Relaxed crystal structures

MgIn2GeN4 (Pmn21), relaxed in r2SCAN:
{"group": "Pmn2_1", "cell": {"a": 6.829, "b": 5.828, "c": 5.462}, "sites": [["In", "4b", 0.2522, 0.3241, 0], ["Mg", "2a", 0, 0.8428, -0.0024], ["Ge", "2a", 0, 0.1723, 0.5024], ["N", "4b", 0.2312, 0.3177, 0.3974], ["N", "2a", 0, 0.1679, 0.8432], ["N", "2a", 0, 0.8732, 0.3798]]}
